Relaxed structures: Fm-3m Mg2Ge(111) on R3m InGaZnO4(11-20)

6 cells of Mg2Ge(111) on 2 of InGaZnO4(11-20), with [01-1] along [1-10-1]; the film is strained by −1.4% and −4.6% in the plane and +1.7% along its normal. The learned potential PET-MAD placed the film on the substrate, for up to three pairs of terminations. DFT then relaxed up to 6 Å on each side of the interface, with the rest of the substrate held and the rest of the film rigid, and the same atoms of each slab alone.

The interface (22 Ga, 42 Ge, 22 In, 84 Mg, 88 O and 22 Zn atoms), relaxed in r2SCAN+rVV10:
280
Lattice="1.911 8.5737 0 -11.4659 0 0 0 0 56" pbc="T T F"
O -7.577 4.18 6.752
O -1.844 4.18 6.752
O -7.63 7.833 6.782
O -1.897 7.833 6.782
O -5.42 2.14 6.863
O 0.313 2.14 6.863
O -9.683 5.733 6.896
O -3.95 5.733 6.896
In -9.531 3.436 7.01
In -3.798 3.436 7.01
Ga -7.837 6.018 7.024
Ga -2.104 6.018 7.024
Zn -11.1 0.28 7.122
Zn -5.367 0.28 7.122
O -8.553 2 8.423
O -2.82 2 8.423
In -6.665 3.05 8.424
In -0.932 3.05 8.424
O -4.706 8.067 8.391
O 1.027 8.067 8.391
Zn -6.638 8.566 8.405
Zn -0.905 8.566 8.405
Ga -4.809 6.088 8.505
Ga 0.924 6.088 8.505
O -6.696 6.097 8.568
O -0.963 6.097 8.568
O -4.853 4.138 8.737
O 0.88 4.138 8.737
O -7.678 4.095 10.147
O -1.945 4.095 10.147
O -7.597 8.072 10.117
O -1.864 8.072 10.117
O -5.755 1.94 10.153
O -0.022 1.94 10.153
In -9.554 2.963 10.18
In -3.821 2.963 10.18
Ga -7.65 6.053 10.184
Ga -1.917 6.053 10.184
O -9.55 6.177 10.162
O -3.817 6.177 10.162
Zn -9.534 8.552 10.173
Zn -3.801 8.552 10.173
Zn -8.599 0.006 11.809
Zn -2.867 0.006 11.809
O -8.599 1.974 11.809
O -2.867 1.974 11.809
In -6.688 3.033 11.809
In -0.956 3.033 11.809
O -10.51 4.107 11.809
O -4.777 4.107 11.809
O -6.688 6.074 11.809
Ga -4.777 6.055 11.809
O -0.956 6.074 11.809
Ga 0.956 6.055 11.809
O -4.777 8.024 11.809
O 0.956 8.024 11.809
Zn -5.733 0.006 13.464
Zn 0 0.006 13.464
O -5.733 1.974 13.464
O 0 1.974 13.464
In -9.555 3.033 13.464
In -3.822 3.033 13.464
O -7.644 4.107 13.464
O -1.911 4.107 13.464
O -9.555 6.074 13.464
Ga -7.644 6.055 13.464
O -3.822 6.074 13.464
Ga -1.911 6.055 13.464
O -7.644 8.024 13.464
O -1.911 8.024 13.464
Zn -8.599 0.006 15.119
Zn -2.867 0.006 15.119
O -8.599 1.974 15.119
O -2.867 1.974 15.119
In -6.688 3.033 15.119
In -0.956 3.033 15.119
O -10.51 4.107 15.119
O -4.777 4.107 15.119
O -6.688 6.074 15.119
Ga -4.777 6.055 15.119
O -0.956 6.074 15.119
Ga 0.956 6.055 15.119
O -4.777 8.024 15.119
O 0.956 8.024 15.119
Zn -5.733 0.006 16.774
Zn 0 0.006 16.774
O -5.733 1.974 16.774
O 0 1.974 16.774
In -9.555 3.033 16.774
In -3.822 3.033 16.774
O -7.644 4.107 16.774
O -1.911 4.107 16.774
O -9.555 6.074 16.774
Ga -7.644 6.055 16.774
O -3.822 6.074 16.774
Ga -1.911 6.055 16.774
O -7.644 8.024 16.774
O -1.911 8.024 16.774
Zn -8.599 0.006 18.429
Zn -2.867 0.006 18.429
O -8.599 1.974 18.429
O -2.867 1.974 18.429
In -6.688 3.033 18.429
In -0.956 3.033 18.429
O -10.51 4.107 18.429
O -4.777 4.107 18.429
O -6.688 6.074 18.429
Ga -4.777 6.055 18.429
O -0.956 6.074 18.429
Ga 0.956 6.055 18.429
O -4.777 8.024 18.429
O 0.956 8.024 18.429
Ga -7.652 6.043 20.046
Zn -5.711 0.025 20.052
Zn -0.005 0.054 20.078
O -5.699 1.99 20.061
O -0.015 2.007 20.108
In -9.581 3.019 20.092
In -3.79 3.081 20.074
O -7.687 4.076 20.052
O -1.871 4.127 20.111
O -3.815 6.036 20.079
O -9.556 6.051 20.075
Ga -1.912 6.06 20.081
O -7.661 8.016 20.089
O -1.909 8.024 20.073
O -6.64 5.924 21.628
O -4.82 8.015 21.637
Zn -8.588 0.033 21.689
O -2.782 1.944 21.659
In -6.658 3.06 21.673
Ga 0.966 6.076 21.723
O -0.936 6.183 21.742
Zn -0.877 8.56 21.693
O -8.621 1.988 21.8
In -0.97 3.103 21.838
O -10.533 4.125 21.779
O -4.695 4.055 21.811
Ga -4.73 6.009 21.767
O 1.04 8.033 21.771
Ga -7.644 5.907 23.236
O 0.06 1.827 23.292
O -5.761 1.984 23.308
In -3.737 2.711 23.35
O -7.633 4.06 23.344
O -9.537 6.108 23.347
O -1.973 8.26 23.343
Zn -4 8.554 23.301
In -9.61 3.082 23.424
O -2.085 4.267 23.401
O -3.831 6.288 23.396
Ga -1.906 6.278 23.383
O -7.351 7.777 23.397
Zn -9.308 8.4 23.399
Mg -6.767 3.007 24.752
Mg -3.44 4.95 24.961
Mg 0.998 6.072 25.106
Mg -4.093 0.239 25.236
Mg -0.315 1.872 25.202
Mg -6.534 7.682 25.184
Ge -2.737 2.335 26.044
Ge -6.631 0.746 26.109
Ge -9.885 3.65 26.059
Ge -5.812 5.186 26.061
Ge -1.495 6.468 26.075
Ge -9.005 8.074 26.159
Mg -9.11 1.332 26.993
Mg -0.929 4.123 26.967
Mg -8.214 5.568 26.983
Mg -4.05 6.968 27.042
Mg -5.107 2.765 27.093
Mg 0.057 8.444 27.061
Mg -6.726 0.773 28.865
Mg -2.658 2.256 28.881
Mg -9.906 3.655 28.857
Mg -5.807 5.14 28.852
Mg -1.612 6.509 28.88
Mg -8.975 7.995 28.857
Ge -9.178 1.285 29.817
Ge -5.075 2.727 29.831
Ge -0.907 4.117 29.778
Ge -8.257 5.58 29.803
Ge -4.07 6.983 29.825
Ge 0.026 8.442 29.819
Mg -4.321 0.322 30.754
Mg -0.18 1.751 30.754
Mg -7.506 3.18 30.754
Mg -3.365 4.609 30.754
Mg 0.775 6.038 30.754
Mg -6.55 7.467 30.754
Mg -9.189 1.289 32.589
Mg -5.049 2.718 32.589
Mg -0.908 4.147 32.589
Mg -8.234 5.576 32.589
Mg -4.093 7.005 32.589
Mg 0.047 8.434 32.589
Ge -4.314 0.329 33.533
Ge -0.173 1.758 33.533
Ge -7.499 3.187 33.533
Ge -3.358 4.616 33.533
Ge 0.782 6.045 33.533
Ge -6.543 7.474 33.533
Mg -6.763 0.798 34.477
Mg -2.622 2.228 34.477
Mg -9.947 3.656 34.477
Mg -5.807 5.085 34.477
Mg -1.667 6.514 34.477
Mg -8.992 7.943 34.477
Mg -4.306 0.337 36.312
Mg -0.165 1.766 36.312
Mg -7.491 3.195 36.312
Mg -3.35 4.623 36.312
Mg 0.79 6.053 36.312
Mg -6.535 7.481 36.312
Ge -6.755 0.806 37.256
Ge -2.615 2.235 37.256
Ge -9.941 3.663 37.256
Ge -5.8 5.093 37.256
Ge -1.66 6.521 37.256
Ge -8.985 7.95 37.256
Mg -9.204 1.275 38.2
Mg -5.064 2.704 38.2
Mg -0.923 4.133 38.2
Mg -8.249 5.562 38.2
Mg -4.108 6.991 38.2
Mg 0.032 8.42 38.2
Mg -6.747 0.813 40.035
Mg -2.607 2.242 40.035
Mg -9.932 3.671 40.035
Mg -5.792 5.1 40.035
Mg -1.651 6.529 40.035
Mg -8.977 7.958 40.035
Ge -9.197 1.282 40.98
Ge -5.057 2.711 40.98
Ge -0.916 4.14 40.98
Ge -8.242 5.569 40.98
Ge -4.101 6.998 40.98
Ge 0.039 8.427 40.98
Mg -4.321 0.322 41.924
Mg -0.18 1.751 41.924
Mg -7.506 3.18 41.924
Mg -3.365 4.609 41.924
Mg 0.775 6.038 41.924
Mg -6.55 7.467 41.924
Mg -9.189 1.289 43.759
Mg -5.049 2.718 43.759
Mg -0.908 4.147 43.759
Mg -8.234 5.576 43.759
Mg -4.093 7.005 43.759
Mg 0.047 8.434 43.759
Ge -4.316 0.328 44.686
Ge -0.175 1.757 44.686
Ge -7.501 3.186 44.686
Ge -3.361 4.614 44.686
Ge 0.78 6.043 44.686
Ge -6.545 7.472 44.686
Mg -6.767 0.797 45.651
Mg -2.626 2.226 45.651
Mg -9.951 3.655 45.651
Mg -5.811 5.084 45.651
Mg -1.671 6.513 45.651
Mg -8.996 7.942 45.651
Mg -4.306 0.338 47.455
Mg -0.165 1.767 47.455
Mg -7.491 3.196 47.455
Mg -3.35 4.625 47.455
Mg 0.79 6.054 47.455
Mg -6.535 7.483 47.455
Ge -6.751 0.811 48.469
Ge -2.61 2.24 48.469
Ge -9.936 3.669 48.469
Ge -5.795 5.098 48.469
Ge -1.655 6.527 48.469
Ge -8.98 7.956 48.469
Mg -9.2 1.279 49.254
Mg -5.06 2.708 49.254
Mg -0.919 4.137 49.254
Mg -8.245 5.566 49.254
Mg -4.104 6.995 49.254
Mg 0.036 8.424 49.254

The strained slab of Fm-3m Mg2Ge(111) alone (42 Ge and 84 Mg atoms), relaxed in r2SCAN+rVV10:
126
Lattice="1.911 8.5737 0 -11.4659 0 0 0 0 38.4" pbc="T T F"
Mg -4.296 0.338 7.221
Mg -0.155 1.767 7.221
Mg -7.481 3.196 7.221
Mg -3.34 4.625 7.221
Mg 0.8 6.054 7.221
Mg -6.525 7.483 7.221
Ge -6.745 0.808 7.981
Ge -2.605 2.237 7.981
Ge -9.93 3.666 7.981
Ge -5.79 5.095 7.981
Ge -1.649 6.523 7.981
Ge -8.975 7.952 7.981
Mg -9.19 1.282 8.987
Mg -5.05 2.71 8.987
Mg -0.909 4.139 8.987
Mg -8.235 5.568 8.987
Mg -4.094 6.997 8.987
Mg 0.046 8.426 8.987
Mg -6.728 0.823 10.802
Mg -2.588 2.252 10.802
Mg -9.913 3.681 10.802
Mg -5.773 5.11 10.802
Mg -1.632 6.538 10.802
Mg -8.957 7.968 10.802
Ge -9.179 1.291 11.757
Ge -5.038 2.72 11.757
Ge -0.898 4.149 11.757
Ge -8.223 5.578 11.757
Ge -4.083 7.007 11.757
Ge 0.058 8.436 11.757
Mg -4.305 0.33 12.698
Mg -0.164 1.759 12.698
Mg -7.49 3.188 12.698
Mg -3.349 4.617 12.698
Mg 0.791 6.045 12.698
Mg -6.534 7.474 12.698
Mg -9.173 1.297 14.533
Mg -5.033 2.726 14.533
Mg -0.892 4.155 14.533
Mg -8.218 5.584 14.533
Mg -4.077 7.013 14.533
Mg 0.063 8.442 14.533
Ge -4.298 0.337 15.476
Ge -0.157 1.766 15.476
Ge -7.483 3.195 15.476
Ge -3.342 4.624 15.476
Ge 0.798 6.053 15.476
Ge -6.527 7.481 15.476
Mg -6.746 0.806 16.421
Mg -2.606 2.235 16.421
Mg -9.931 3.664 16.421
Mg -5.791 5.093 16.421
Mg -1.651 6.522 16.421
Mg -8.976 7.951 16.421
Mg -4.29 0.344 18.256
Mg -0.149 1.773 18.256
Mg -7.475 3.202 18.256
Mg -3.334 4.631 18.256
Mg 0.806 6.06 18.256
Mg -6.519 7.489 18.256
Ge -6.739 0.813 19.2
Ge -2.599 2.242 19.2
Ge -9.924 3.671 19.2
Ge -5.784 5.1 19.2
Ge -1.644 6.529 19.2
Ge -8.969 7.958 19.2
Mg -9.188 1.282 20.144
Mg -5.048 2.711 20.144
Mg -0.907 4.14 20.144
Mg -8.233 5.569 20.144
Mg -4.092 6.998 20.144
Mg 0.048 8.427 20.144
Mg -6.731 0.821 21.979
Mg -2.591 2.249 21.979
Mg -9.916 3.678 21.979
Mg -5.776 5.107 21.979
Mg -1.635 6.536 21.979
Mg -8.961 7.965 21.979
Ge -9.181 1.289 22.923
Ge -5.041 2.718 22.923
Ge -0.9 4.147 22.923
Ge -8.226 5.576 22.923
Ge -4.085 7.005 22.923
Ge 0.055 8.434 22.923
Mg -4.305 0.33 23.868
Mg -0.164 1.759 23.868
Mg -7.49 3.188 23.868
Mg -3.349 4.617 23.868
Mg 0.791 6.045 23.868
Mg -6.534 7.474 23.868
Mg -9.173 1.297 25.703
Mg -5.033 2.726 25.703
Mg -0.892 4.155 25.703
Mg -8.218 5.584 25.703
Mg -4.077 7.013 25.703
Mg 0.063 8.442 25.703
Ge -4.3 0.335 26.63
Ge -0.159 1.764 26.63
Ge -7.485 3.193 26.63
Ge -3.344 4.622 26.63
Ge 0.796 6.051 26.63
Ge -6.529 7.48 26.63
Mg -6.75 0.805 27.595
Mg -2.61 2.233 27.595
Mg -9.935 3.663 27.595
Mg -5.795 5.091 27.595
Mg -1.655 6.52 27.595
Mg -8.98 7.949 27.595
Mg -4.289 0.345 29.399
Mg -0.149 1.774 29.399
Mg -7.475 3.203 29.399
Mg -3.334 4.632 29.399
Mg 0.806 6.061 29.399
Mg -6.519 7.49 29.399
Ge -6.735 0.819 30.413
Ge -2.594 2.248 30.413
Ge -9.92 3.677 30.413
Ge -5.779 5.106 30.413
Ge -1.639 6.535 30.413
Ge -8.964 7.964 30.413
Mg -9.184 1.286 31.198
Mg -5.044 2.716 31.198
Mg -0.903 4.144 31.198
Mg -8.229 5.573 31.198
Mg -4.088 7.002 31.198
Mg 0.052 8.431 31.198
